Relaxed point defects in Be2Sn2AsP3 (C2)

Each is one defect in a periodic cell, named by the atoms that it adds and removes. Nearby atoms may have rearranged, and its site needn't be the most stable one. Unless it was free, the lattice is the bulk crystal's, which may come from another functional.

Ni in place of one Sn atom (As6Be12NiP18Sn11, charge +2), relaxed in HSE06:
48
Lattice="-3.7051 8.1886 -4.8901 3.7051 8.1886 4.8901 4.8297 0 -9.7909" pbc="T T T"
Be 1.717 8.223 -12.812
P 2.322 9.685 -11.262
P 2.515 4.125 -11.2
As 4.793 6.52 -9.754
Sn 2.949 8.316 -9.201
Sn 2.909 13.672 -9.198
Sn 3.017 2.808 -9.072
P 1.125 6.807 -8.312
Be -0.544 8.195 -7.894
Be 5.528 10.958 -7.894
Be 5.494 5.446 -7.826
P 3.644 9.907 -7.391
P 3.609 15.309 -7.347
P 3.751 4.215 -7.046
Be 1.753 10.904 -6.895
Be 1.827 5.407 -6.714
P 0.075 4.129 -6.362
P 6.205 6.88 -6.355
P 0.084 9.593 -6.359
Ni 4.382 2.752 -5.498
Sn 4.278 8.3 -5.546
Sn 4.274 13.708 -5.521
As 2.405 12 -4.969
As 2.684 1.257 -4.92
As 2.434 6.587 -4.902
Sn 0.626 2.82 -4.285
Sn 0.574 8.299 -4.256
Sn 0.597 13.717 -4.286
P 4.603 3.997 -3.676
P -1.332 6.891 -3.408
P 4.746 9.623 -3.439
Be 3.038 5.515 -3.025
Be 3.016 10.947 -3.018
P 1.222 4.436 -2.453
P 1.23 15.374 -2.514
P 1.177 9.872 -2.404
Be -0.665 5.485 -1.866
Be 5.513 8.264 -1.935
Be -0.692 10.974 -1.871
P 3.826 6.891 -1.46
Sn 1.848 2.809 -0.633
Sn 1.838 8.235 -0.614
Sn 1.862 13.789 -0.64
As 0.001 1.103 -0.013
As 0.018 12.041 -0.001
P 2.353 4.144 1.449
P 2.385 9.583 1.438
Be 3.097 8.221 2.976

Ni in place of one Sn atom (As6Be12NiP18Sn11, charge +1, atomic moments summing to 0.9 μB), relaxed in HSE06:
48
Lattice="-3.7051 8.1886 -4.8901 3.7051 8.1886 4.8901 4.8297 0 -9.7909" pbc="T T T"
Be 1.716 8.241 -12.815
P 2.34 9.681 -11.26
P 2.508 4.135 -11.239
As 4.802 6.545 -9.773
Sn 2.946 8.329 -9.213
Sn 2.905 13.666 -9.189
Sn 2.998 2.823 -9.127
P 1.113 6.834 -8.327
Be 5.462 5.439 -7.851
Be -0.553 8.231 -7.911
Be 5.51 10.953 -7.917
P 3.638 9.907 -7.384
P 3.61 15.308 -7.376
P 3.704 4.184 -7.138
Be 1.775 10.948 -6.827
Be 1.808 5.42 -6.744
P 0.079 4.139 -6.36
P 6.2 6.857 -6.371
P 0.099 9.597 -6.357
Sn 4.286 8.291 -5.556
Ni 4.36 2.78 -5.497
Sn 4.281 13.728 -5.533
As 2.604 1.23 -4.945
As 2.452 6.562 -4.907
As 2.421 12.015 -4.917
Sn 0.625 2.823 -4.289
Sn 0.581 8.28 -4.274
Sn 0.579 13.734 -4.301
P 4.679 3.972 -3.6
P 4.751 9.613 -3.453
P -1.336 6.9 -3.417
Be 3.083 5.478 -3.028
Be 3.035 10.941 -3.003
P 1.238 4.434 -2.451
P 1.232 15.373 -2.511
P 1.18 9.864 -2.421
Be -0.651 5.488 -1.881
Be 5.538 8.27 -1.927
Be -0.685 10.97 -1.888
P 3.819 6.898 -1.482
Sn 1.862 2.805 -0.63
Sn 1.857 8.247 -0.612
Sn 1.863 13.785 -0.639
As -0.003 1.102 -0.032
As 0.01 12.044 -0.022
P 2.347 4.151 1.445
P 2.382 9.598 1.44
Be 3.088 8.212 2.967

Ni in place of one Sn atom (As6Be12NiP18Sn11), relaxed in HSE06:
48
Lattice="-3.7051 8.1886 -4.8901 3.7051 8.1886 4.8901 4.8297 0 -9.7909" pbc="T T T"
Be 1.749 8.162 -12.844
P 2.218 9.642 -11.34
P 2.511 4.126 -11.201
As 4.782 6.557 -9.761
As 4.804 12.031 -9.804
Sn 2.911 8.333 -9.245
Sn 2.876 13.666 -9.185
Sn 3.029 2.811 -9.073
P 1.128 6.811 -8.294
Be -0.548 8.217 -7.92
Be 5.506 10.95 -7.899
Be 5.466 5.427 -7.834
P 3.621 9.911 -7.399
P 3.61 15.292 -7.379
P 3.745 4.168 -7.049
Be 1.747 10.954 -6.867
Be 1.863 5.373 -6.7
P 0.079 4.131 -6.365
P 6.201 6.868 -6.373
P 0.086 9.6 -6.36
Sn 4.273 8.289 -5.563
Sn 4.28 13.725 -5.518
Ni 4.508 2.815 -5.41
As 2.701 1.27 -4.981
As 2.441 6.582 -4.873
As 2.413 12.014 -4.932
Sn 0.689 2.819 -4.291
Sn 0.564 8.268 -4.271
Sn 0.575 13.729 -4.289
P 4.573 4.09 -3.582
P 4.756 9.604 -3.454
P -1.35 6.852 -3.438
Be 3.029 10.919 -3.01
Be 3.083 5.538 -2.947
P 1.238 15.369 -2.507
P 1.228 4.453 -2.435
P 1.152 9.867 -2.418
Be -0.646 5.468 -1.881
Be 5.577 8.281 -1.903
Be -0.733 10.926 -1.887
P 3.82 6.953 -1.424
Sn 1.858 13.743 -0.654
Sn 1.848 2.804 -0.639
Sn 1.846 8.267 -0.591
As -0.006 1.085 -0.034
P 2.343 4.138 1.448
P 2.405 9.626 1.448
Be 3.092 8.209 2.958

Ni in place of one Sn atom (As6Be12NiP18Sn11, charge -1, atomic moments summing to 2.2 μB), loosely relaxed in HSE06:
48
Lattice="-3.7051 8.1886 -4.8901 3.7051 8.1886 4.8901 4.8297 0 -9.7909" pbc="T T T"
Be 1.751 8.228 -12.771
P 2.503 4.12 -11.226
P 2.339 9.691 -11.227
As 4.816 1.101 -9.794
As 4.801 6.552 -9.768
Sn 2.947 8.31 -9.222
Sn 2.906 13.658 -9.155
Sn 3.003 2.836 -9.084
P 1.08 6.846 -8.328
Be 5.436 5.44 -7.855
Be -0.626 8.201 -7.924
Be 5.488 10.929 -7.901
P 3.629 9.88 -7.364
P 3.614 15.316 -7.366
P 3.683 4.284 -7.162
Be 1.763 10.94 -6.854
Be 1.829 5.427 -6.793
P 0.085 4.136 -6.358
P 6.203 6.852 -6.355
P 0.079 9.59 -6.365
Ni 4.29 2.784 -5.528
Sn 4.272 8.268 -5.537
Sn 4.272 13.719 -5.533
As 2.575 1.179 -4.942
As 2.422 6.555 -4.902
As 2.418 12.009 -4.92
Sn 0.644 2.78 -4.295
Sn 0.572 8.268 -4.27
Sn 0.569 13.714 -4.281
P 4.685 4.002 -3.604
P -1.359 6.876 -3.423
P 4.759 9.592 -3.44
Be 3.084 5.431 -3.028
Be 3.044 10.923 -3
P 1.214 4.419 -2.458
P 1.215 15.344 -2.472
P 1.188 9.868 -2.429
Be -0.639 5.466 -1.886
Be 5.509 8.219 -1.885
Be -0.69 10.911 -1.88
P 3.791 6.862 -1.477
Sn 1.849 2.798 -0.635
Sn 1.845 8.238 -0.623
Sn 1.855 13.731 -0.631
As -0.005 12.025 -0.006
P 2.373 9.593 1.442
P 2.336 4.133 1.458
Be 3.073 8.197 2.986

Ni in place of one Sn atom (As6Be12NiP18Sn11, charge -2, atomic moments summing to 1.7 μB), loosely relaxed in HSE06:
48
Lattice="-3.7051 8.1886 -4.8901 3.7051 8.1886 4.8901 4.8297 0 -9.7909" pbc="T T T"
Be 1.775 8.181 -12.799
P 2.361 9.633 -11.309
P 2.49 4.114 -11.223
As 4.818 1.093 -9.803
As 4.803 6.559 -9.769
As 4.798 12.006 -9.796
Sn 2.928 8.318 -9.261
Sn 2.888 13.665 -9.153
Sn 3.026 2.844 -9.064
P 1.078 6.857 -8.317
Be -0.647 8.213 -7.963
Be 5.41 5.428 -7.864
Be 5.473 10.92 -7.898
P 3.606 9.878 -7.379
P 3.622 15.311 -7.368
P 3.677 4.293 -7.157
Be 1.84 5.418 -6.8
Be 1.748 10.959 -6.839
P 0.081 4.124 -6.363
P 6.181 6.852 -6.363
P 0.066 9.588 -6.371
Ni 4.419 2.82 -5.464
Sn 4.261 8.277 -5.545
Sn 4.268 13.729 -5.517
As 2.621 1.207 -4.968
As 2.424 6.555 -4.895
As 2.415 12.009 -4.908
Sn 0.674 2.757 -4.308
Sn 0.565 8.259 -4.278
Sn 0.565 13.721 -4.276
P 4.655 4.09 -3.505
P -1.362 6.838 -3.448
P 4.776 9.587 -3.443
Be 3.066 5.469 -2.979
Be 3.063 10.913 -3.008
P 1.199 4.415 -2.456
P 1.219 15.34 -2.461
P 1.2 9.875 -2.447
Be -0.643 5.454 -1.887
Be 5.526 8.228 -1.852
Be -0.693 10.879 -1.899
P 3.786 6.887 -1.461
Sn 1.844 2.801 -0.633
Sn 1.84 8.258 -0.618
Sn 1.839 13.692 -0.643
P 2.337 4.132 1.456
P 2.372 9.608 1.451
Be 3.061 8.186 2.986

Ni in place of one Sn atom (As6Be12NiP18Sn11, charge -4), relaxed in HSE06:
48
Lattice="-3.7051 8.1886 -4.8901 3.7051 8.1886 4.8901 4.8297 0 -9.7909" pbc="T T T"
Be 1.782 8.241 -12.736
P 2.287 9.753 -11.262
As 4.786 1.115 -9.77
As 4.781 11.988 -9.797
As 4.796 6.517 -9.748
Sn 2.921 8.347 -9.322
Sn 2.829 13.606 -9.091
Sn 3.008 2.912 -9.012
P 1.072 6.875 -8.336
Be -0.678 8.208 -7.974
Be 5.431 10.899 -7.903
Be 5.4 5.403 -7.834
P 3.58 9.86 -7.372
P 3.626 15.341 -7.362
P 3.695 4.289 -7.078
Be 1.729 10.965 -6.865
Be 1.859 5.423 -6.845
P 0.085 4.124 -6.36
P 0.049 9.589 -6.378
P 6.183 12.285 -6.363
P 6.192 6.817 -6.323
Ni 4.341 2.842 -5.534
Sn 4.271 8.266 -5.533
Sn 4.283 13.74 -5.539
As 2.67 1.215 -4.975
As 2.421 6.532 -4.905
As 2.424 12.012 -4.91
Sn 0.678 2.676 -4.334
Sn 0.565 8.252 -4.282
Sn 0.551 13.706 -4.264
P 4.629 3.954 -3.615
P -1.365 6.857 -3.419
P 4.777 9.578 -3.416
Be 3.09 5.38 -3.009
Be 3.066 10.91 -2.998
P 1.184 4.381 -2.496
P 1.209 9.86 -2.443
P 1.2 15.331 -2.441
Be -0.641 5.438 -1.889
Be -0.707 10.841 -1.889
Be 5.516 8.215 -1.815
P 3.776 6.834 -1.47
Sn 1.822 2.807 -0.636
Sn 1.829 8.218 -0.606
Sn 1.833 13.68 -0.615
P 2.332 4.11 1.478
P 2.326 9.59 1.47
Be 3.038 8.183 3.01

Ni in place of one Sn atom (As6Be12NiP18Sn11, charge -3, atomic moments summing to 0.9 μB), loosely relaxed in HSE06:
48
Lattice="-3.7051 8.1886 -4.8901 3.7051 8.1886 4.8901 4.8297 0 -9.7909" pbc="T T T"
Be 1.789 8.212 -12.774
P 2.336 9.689 -11.294
P 2.487 4.111 -11.244
As 4.818 1.107 -9.796
As 4.811 6.565 -9.777
As 4.789 12.003 -9.8
Sn 2.917 8.343 -9.292
Sn 3.033 2.873 -9.056
Sn 2.857 13.648 -9.141
P 1.066 6.876 -8.332
Be -0.673 8.208 -7.968
Be 5.408 5.446 -7.883
Be 5.462 10.915 -7.909
P 3.606 9.869 -7.378
P 3.632 15.319 -7.378
P 3.677 4.351 -7.189
Be 1.751 10.967 -6.851
Be 1.844 5.444 -6.836
P 0.095 4.124 -6.357
P 6.19 6.85 -6.358
P 0.067 9.587 -6.377
Ni 4.343 2.862 -5.548
Sn 4.278 8.281 -5.54
Sn 4.274 13.736 -5.531
As 2.631 1.179 -4.961
As 2.431 6.553 -4.907
As 2.423 12.012 -4.91
Sn 0.695 2.722 -4.315
Sn 0.57 8.262 -4.283
Sn 0.571 13.721 -4.275
P 4.664 4.027 -3.545
P -1.358 6.845 -3.445
P 4.788 9.592 -3.434
Be 3.095 5.427 -3.003
Be 3.075 10.921 -3.007
P 1.206 4.405 -2.473
P 1.209 9.886 -2.459
P 1.214 15.332 -2.446
Be -0.634 5.451 -1.894
Be -0.7 10.872 -1.907
Be 5.526 8.213 -1.836
P 3.786 6.862 -1.476
Sn 1.844 2.797 -0.641
Sn 1.848 8.258 -0.634
Sn 1.841 13.679 -0.634
P 2.338 4.134 1.445
P 2.364 9.608 1.443
Be 3.058 8.193 2.991
